Relaxed structures: Fm-3m YP(100) on I4/mmm SnF4(001)

1 cell of YP(100) on 1 of SnF4(001), with [01-1] along [100]; the film is strained by +1.4% and +1.4% in the plane and −0.1% along its normal. The learned potential PET-MAD placed the film on the substrate, for up to three pairs of terminations. DFT then relaxed up to 6 Å on each side of the interface, with the rest of the substrate held and the rest of the film rigid, and the same atoms of each slab alone.

The interface (20 F, 5 P, 5 Sn and 5 Y atoms), relaxed in r2SCAN+rVV10:
35
Lattice="4.0647 0 0 0 4.0647 0 0 0 46.08" pbc="T T F"
F 4.053 0 6.632
F 4.063 2.03 8.494
F 2.028 4.061 8.495
Sn 4.061 4.061 8.509
F 4.061 0.003 10.399
F 2.03 2.034 10.532
F 2.032 0 12.424
F 0 2.032 12.424
Sn 2.032 2.032 12.424
F 0 0 14.327
F 2.032 2.032 14.324
Sn 0 0 16.227
F 2.032 0 16.227
F 0 2.032 16.227
F 0 0 18.127
F 2.032 2.032 18.13
F 2.032 0 20.03
F 0 2.032 20.03
Sn 2.032 2.032 20.03
F 0 0.001 21.865
F 2.033 2.032 21.937
Sn 0.005 0.008 23.774
F 2.037 0.006 23.959
F 0.004 2.04 23.958
F 0.006 0.008 25.773
Y 0.01 0.009 28.013
P 2.042 2.042 28.076
P 0.011 0.01 30.891
Y 2.044 2.042 30.85
Y 0.012 0.01 33.698
P 2.045 2.042 33.698
P 0.008 0.011 36.508
Y 2.045 2.044 36.537
Y 0.012 0.014 39.252
P 2.045 2.045 39.371

The strained slab of Fm-3m YP(100) alone (5 P and 5 Y atoms), relaxed in r2SCAN+rVV10:
10
Lattice="4.0647 0 0 0 4.0647 0 0 0 25.6" pbc="T T F"
P 2.054 2.048 7.117
Y 0.022 0.015 7.24
P 0.023 0.015 9.983
Y 2.055 2.047 9.964
Y 0.023 0.014 12.801
P 2.056 2.046 12.801
P 0.02 0.015 15.612
Y 2.056 2.048 15.64
Y 0.023 0.018 18.355
P 2.056 2.049 18.474
